Crystal record: CsBa2TaO5 (Immm)

This crystal was derived from RbBa2TaO5 (Immm; itself a constructed crystal) by replacing Rb by Cs.

Method
The geometry is from r2SCAN (our DFT code, 500 eV cutoff) under symmetry constraints. Single-point runs followed with the hybrid HSE06 (our DFT code). Values from PBEsol (our DFT code) follow a separate relaxation.

Computing times, on virtual CPUs of a shared AMD EPYC server
Method | k-points | One run
r2SCAN (our DFT code) | 6×6×6 | 72 s on 1 CPU
PBEsol (our DFT code) | 6×6×6 | 35 s on 1 CPU
r2SCAN+D3(BJ)-ATM (our DFT code) | 6×6×6 | 81 s on 2 CPUs
HSE06 (our DFT code) | 4×4×4 | 57 s on 1 CPU
DD-RSH-CAM (our DFT code) | 4×4×4 | 88 s on 1 CPU
HSE06+BSE (VASP) | 6×6×6 | not given
One run is the wall time to compute the 9-atom cell from scratch, at fixed geometry with those k-points, plus any analysis of its bands, orbitals and charges, which differs between methods. One run of DD-RSH-CAM (our DFT code) leaves out the run for its permittivity. The time of a method with +BSE in its name includes its semilocal bands and screening, but not the run whose gap it borrows.

A static permittivity above about 25 can be sensitive to the pseudopotentials for Ba and Ta. Programs then differ by 10 to 40%, and two that agree can share an error.

Structure
The crystal is orthorhombic (Immm). Its primitive cell in fractional coordinates:
a, b, c = 4.093, 6.687, 7.156 Å; α, β, γ = 117.86°, 106.62°, 90°
O 0 0.5 0
O 0.6229 0.8257 0.2458
O 0.3771 0.1743 0.7542
O 0.6229 0.4202 0.2458
O 0.3771 0.5798 0.7542
Cs 0 0 0
Ba 0.2271 0.7271 0.4542
Ba 0.7729 0.2729 0.5458
Ta 0.5 0.5 0

Properties
Property | Method and value
Band gap (eV) | r2SCAN gives 3.63, HSE06 gives 4.64, PBEsol gives 3.24
Formation energy (eV/atom) | r2SCAN gives −2.921, PBEsol gives −2.755
Volume per atom (Å³) | r2SCAN gives 18.20, PBEsol gives 17.79
Mean static permittivity | r2SCAN gives 61.4, PBEsol gives 34.7

In r2SCAN the gap is indirect; the valence edge is mainly O p. In VASP, PBEsol gives a mean static permittivity of 30.8 (while in our DFT code it gives 34.7). The hybrid DD-RSH-CAM in our DFT code disagrees on the band gap, giving 5.95 eV. Excitons were added by the Bethe-Salpeter equation (HSE06+BSE, in VASP), on PBEsol bands moved rigidly to the gap of HSE06. In tests, such excitons' binding energies lay up to 35% above those of published calculations. The ions are held still. In a polar crystal their screening weakens the real binding, at times severalfold if it is well under 1 eV. The equation's k-mesh and limited bands can put its refractive index 5% off, or 10% near the absorption edge. HSE06's gap is often 1 to 3 eV too narrow in a wide-gap crystal, and about 1 eV in a thin film, which puts the excitons too low by as much, and an index up to 15% too high. In HSE06+BSE, the lowest direct exciton's binding energy is 0.73 eV, the lowest bright exciton's energy is 4.33 eV and the mean refractive index at 589 nm is 2.14. The binding energy counts from the smallest direct gap, and that exciton is dark or weak.

Stability
At 0 K, r2SCAN finds no imaginary vibration at the zone centre, though the machine-learned potential MACE-MPA-0 finds it unstable, with imaginary vibration at the zone centre (down to 95i cm⁻¹).